Relaxed structures: P63/mmc Tl(0001) on F-43m CdTe(111)B

7 cells of Tl(0001) on 4 of CdTe(111)B, with [1-540] along [10-1]; the film is strained by −0.3% and −0.3% in the plane and +0.5% along its normal. The learned potential PET-MAD placed the film on the substrate, for up to three pairs of terminations. DFT then relaxed up to 6 Å on each side of the interface, with the rest of the substrate held and the rest of the film rigid, and the same atoms of each slab alone.

The interface (24 Cd, 24 Te and 35 Tl atoms), relaxed in r2SCAN+rVV10:
83
Lattice="9.2304 0 0 4.6152 7.9938 0 0 0 48" pbc="T T F"
Te 2.317 1.34 7.315
Te 6.928 1.641 7.29
Cd 11.536 4.221 7.267
Te 4.873 5.19 7.285
Te 8.969 5.186 7.28
Cd 9.428 7.893 7.266
Cd 13.668 7.9 7.266
Cd 6.924 1.347 10.113
Cd 4.63 5.322 10.11
Cd 9.219 5.322 10.107
Cd 2.31 1.333 10.159
Te 4.615 2.665 11.082
Te 9.23 2.665 11.082
Te 6.923 6.662 11.082
Te 11.538 6.662 11.082
Cd 4.615 2.665 13.908
Cd 9.23 2.665 13.908
Cd 6.923 6.662 13.908
Cd 11.538 6.662 13.908
Te 0 0 14.85
Te 4.615 0 14.85
Te 2.308 3.997 14.85
Te 6.923 3.997 14.85
Cd 0 0 17.676
Cd 4.615 0 17.676
Cd 2.308 3.997 17.676
Cd 6.923 3.997 17.676
Te 2.308 1.332 18.618
Te 6.923 1.332 18.618
Te 4.615 5.329 18.618
Te 9.23 5.329 18.618
Cd 2.308 1.332 21.444
Cd 6.923 1.332 21.444
Cd 4.615 5.329 21.444
Cd 9.23 5.329 21.444
Te 4.607 2.661 22.394
Te 9.23 2.66 22.369
Te 6.919 6.663 22.394
Te 11.534 6.66 22.371
Cd 4.534 2.629 25.226
Cd 9.218 2.611 25.184
Cd 11.513 6.64 25.181
Cd 6.9 6.695 25.227
Te 6.89 3.977 26.103
Te 11.475 3.992 26.265
Te 9.219 7.969 26.258
Te 13.796 7.962 26.262
Tl 2.4 1.296 28.511
Tl 4.252 5.362 28.825
Cd 7.479 3.522 28.878
Tl 10.386 7.262 29.258
Tl 8.568 0.761 29.517
Tl 10.32 4.094 29.566
Tl 7.368 6.382 29.816
Tl 5.057 2.273 29.905
Tl 3.276 0.374 32.228
Tl 3.609 3.747 32.25
Tl 7.068 4.233 32.172
Tl 4.729 6.83 32.2
Tl 6.593 0.927 32.407
Tl 9.794 2.241 32.353
Tl 10.177 5.784 32.37
Tl 8.454 0.783 35.061
Tl 2.52 1.925 35.061
Tl 5.816 3.067 35.061
Tl 9.113 4.209 35.061
Tl 3.179 5.351 35.061
Tl 6.476 6.493 35.061
Tl 9.772 7.635 35.061
Tl 3.179 0.016 37.831
Tl 6.475 1.158 37.831
Tl 9.772 2.3 37.831
Tl 3.838 3.442 37.831
Tl 7.135 4.584 37.831
Tl 10.431 5.726 37.831
Tl 4.497 6.868 37.831
Tl 8.453 0.778 40.648
Tl 2.519 1.92 40.648
Tl 5.816 3.062 40.648
Tl 9.112 4.204 40.648
Tl 3.178 5.346 40.648
Tl 6.475 6.488 40.648
Tl 9.771 7.63 40.648

The slab of F-43m CdTe(111)B alone (24 Cd and 24 Te atoms), relaxed in r2SCAN+rVV10:
48
Lattice="9.2304 0 0 4.6152 7.9938 0 0 0 33.6" pbc="T T F"
Cd 11.536 4.221 6.846
Cd 9.428 7.893 6.845
Cd 13.668 7.9 6.845
Te 2.317 1.34 6.894
Te 6.928 1.641 6.869
Te 4.873 5.19 6.864
Te 8.969 5.186 6.86
Cd 2.31 1.333 9.738
Cd 6.924 1.347 9.692
Cd 4.63 5.322 9.689
Cd 9.219 5.322 9.686
Te 4.615 2.665 10.661
Te 9.23 2.665 10.661
Te 6.923 6.662 10.661
Te 11.538 6.662 10.661
Cd 4.615 2.665 13.487
Cd 9.23 2.665 13.487
Cd 6.923 6.662 13.487
Cd 11.538 6.662 13.487
Te 0 0 14.429
Te 4.615 0 14.429
Te 2.308 3.997 14.429
Te 6.923 3.997 14.429
Cd 0 0 17.255
Cd 4.615 0 17.255
Cd 2.308 3.997 17.255
Cd 6.923 3.997 17.255
Te 2.308 1.332 18.197
Te 6.923 1.332 18.197
Te 4.615 5.329 18.197
Te 9.23 5.329 18.197
Cd 2.308 1.332 21.024
Cd 6.923 1.332 21.024
Cd 4.615 5.329 21.024
Cd 9.23 5.329 21.024
Te 4.612 2.661 21.918
Te 6.923 6.661 21.912
Te 11.533 6.66 21.915
Te 9.227 2.663 22.073
Cd 4.613 2.464 24.718
Cd 7.077 6.748 24.713
Cd 11.362 6.748 24.714
Cd 9.232 2.676 24.916
Te 4.601 7.923 25.743
Te 2.368 4.026 25.774
Te 6.848 4.024 25.763
Te 9.218 7.982 25.983
Cd 4.612 5.34 26.772

The strained slab of P63/mmc Tl(0001) alone (35 Tl atoms), relaxed in r2SCAN+rVV10:
35
Lattice="9.2304 0 0 4.6152 7.9938 0 0 0 25.6" pbc="T T F"
Tl 8.531 0.863 7.267
Tl 2.597 2.005 7.267
Tl 5.894 3.146 7.266
Tl 9.19 4.288 7.266
Tl 3.256 5.431 7.266
Tl 6.553 6.572 7.266
Tl 9.85 7.714 7.266
Tl 2.975 0.021 10.052
Tl 6.272 1.164 10.052
Tl 9.569 2.305 10.053
Tl 3.635 3.447 10.053
Tl 6.931 4.589 10.052
Tl 10.228 5.731 10.053
Tl 4.294 6.873 10.052
Tl 8.384 0.815 12.8
Tl 2.45 1.957 12.8
Tl 5.747 3.099 12.8
Tl 9.043 4.241 12.8
Tl 3.109 5.383 12.8
Tl 6.406 6.525 12.8
Tl 9.703 7.667 12.8
Tl 3.109 0.048 15.571
Tl 6.406 1.19 15.571
Tl 9.702 2.332 15.571
Tl 3.768 3.474 15.571
Tl 7.065 4.616 15.571
Tl 10.361 5.758 15.571
Tl 4.428 6.9 15.571
Tl 8.383 0.811 18.388
Tl 2.449 1.953 18.388
Tl 5.746 3.095 18.388
Tl 9.042 4.237 18.388
Tl 3.108 5.378 18.388
Tl 6.405 6.52 18.388
Tl 9.702 7.662 18.388

The interface (24 Cd, 24 Te and 35 Tl atoms), relaxed in r2SCAN+rVV10:
83
Lattice="9.2304 0 0 4.6152 7.9938 0 0 0 50.4" pbc="T T F"
Te 2.315 3.997 7.526
Cd 2.31 1.56 9.214
Cd 4.422 5.212 9.22
Cd 9.438 5.221 9.222
Te 6.926 6.665 9.877
Cd 6.931 1.343 10.33
Te 4.593 2.676 10.54
Te 9.264 2.684 10.538
Te 11.545 6.642 10.537
Cd 4.615 2.665 13.309
Cd 9.23 2.665 13.309
Cd 6.923 6.662 13.309
Cd 11.538 6.662 13.309
Te 0 0 14.251
Te 4.615 0 14.251
Te 2.308 3.997 14.251
Te 6.923 3.997 14.251
Cd 0 0 17.077
Cd 4.615 0 17.077
Cd 2.308 3.997 17.077
Cd 6.923 3.997 17.077
Te 2.308 1.332 18.019
Te 6.923 1.332 18.019
Te 4.615 5.329 18.019
Te 9.23 5.329 18.019
Cd 2.308 1.332 20.846
Cd 6.923 1.332 20.846
Cd 4.615 5.329 20.846
Cd 9.23 5.329 20.846
Te 4.615 2.665 21.788
Te 9.23 2.665 21.788
Te 6.923 6.662 21.788
Te 11.538 6.662 21.788
Cd 4.553 2.629 24.596
Cd 9.268 2.623 24.603
Cd 6.919 6.712 24.6
Cd 11.54 6.65 24.673
Te 6.908 3.986 25.37
Te 4.59 0.007 25.623
Te 2.296 3.959 25.621
Te 4.631 7.992 25.635
Cd 6.923 4.019 28.147
Cd 3.974 0.41 28.407
Cd 0.582 0.274 28.458
Cd 2.33 3.4 28.457
Te 9.275 5.367 29.008
Te 6.939 1.283 29.06
Te 4.566 5.322 29.122
Tl 2.238 1.356 30.791
Tl 8.729 3.263 31.403
Tl 5.335 2.805 31.471
Tl 9.631 7.484 31.487
Tl 6.462 6.063 31.627
Tl 12.996 7.919 31.63
Tl 11.909 4.671 31.772
Tl 6.232 0.591 34.435
Tl 9.503 1.729 34.385
Tl 3.52 2.807 34.447
Tl 6.848 3.99 34.418
Tl 9.983 5.243 34.385
Tl 7.444 7.499 34.433
Tl 4.194 6.166 34.52
Tl 8.383 0.109 37.197
Tl 2.449 1.251 37.197
Tl 5.746 2.393 37.197
Tl 9.042 3.535 37.197
Tl 3.108 4.677 37.197
Tl 6.405 5.819 37.197
Tl 9.702 6.96 37.197
Tl 6.405 0.484 39.968
Tl 9.701 1.626 39.968
Tl 3.768 2.768 39.968
Tl 7.064 3.91 39.968
Tl 10.361 5.052 39.968
Tl 4.427 6.194 39.968
Tl 7.723 7.336 39.968
Tl 8.382 0.104 42.784
Tl 2.448 1.246 42.784
Tl 5.745 2.388 42.784
Tl 9.041 3.53 42.784
Tl 3.108 4.672 42.784
Tl 6.404 5.814 42.784
Tl 9.701 6.956 42.784

The slab of F-43m CdTe(111)B alone (24 Cd and 24 Te atoms), relaxed in r2SCAN+rVV10:
48
Lattice="9.2304 0 0 4.6152 7.9938 0 0 0 35.84" pbc="T T F"
Te 2.315 3.997 6.912
Cd 2.31 1.56 8.6
Cd 4.422 5.212 8.606
Cd 9.438 5.221 8.608
Te 6.926 6.665 9.263
Cd 6.931 1.343 9.716
Te 4.593 2.676 9.926
Te 9.264 2.684 9.924
Te 11.545 6.642 9.923
Cd 4.615 2.665 12.695
Cd 9.23 2.665 12.695
Cd 6.923 6.662 12.695
Cd 11.538 6.662 12.695
Te 0 0 13.637
Te 4.615 0 13.637
Te 2.308 3.997 13.637
Te 6.923 3.997 13.637
Cd 0 0 16.463
Cd 4.615 0 16.463
Cd 2.308 3.997 16.463
Cd 6.923 3.997 16.463
Te 2.308 1.332 17.405
Te 6.923 1.332 17.405
Te 4.615 5.329 17.405
Te 9.23 5.329 17.405
Cd 2.308 1.332 20.232
Cd 6.923 1.332 20.232
Cd 4.615 5.329 20.232
Cd 9.23 5.329 20.232
Te 4.615 2.665 21.174
Te 9.23 2.665 21.174
Te 6.923 6.662 21.174
Te 11.538 6.662 21.174
Cd 4.619 2.667 24.004
Cd 9.206 2.663 24.004
Cd 6.919 6.638 24.002
Cd 11.533 6.654 23.989
Te 6.913 3.99 24.906
Te 11.525 3.979 24.948
Te 4.619 7.989 24.949
Te 9.214 7.992 24.95
Cd 6.908 3.992 27.728
Cd 11.514 4.58 27.703
Cd 9.724 7.701 27.704
Cd 13.325 7.69 27.7
Te 6.913 1.396 28.926
Te 4.656 5.282 28.926
Te 9.148 5.296 28.928
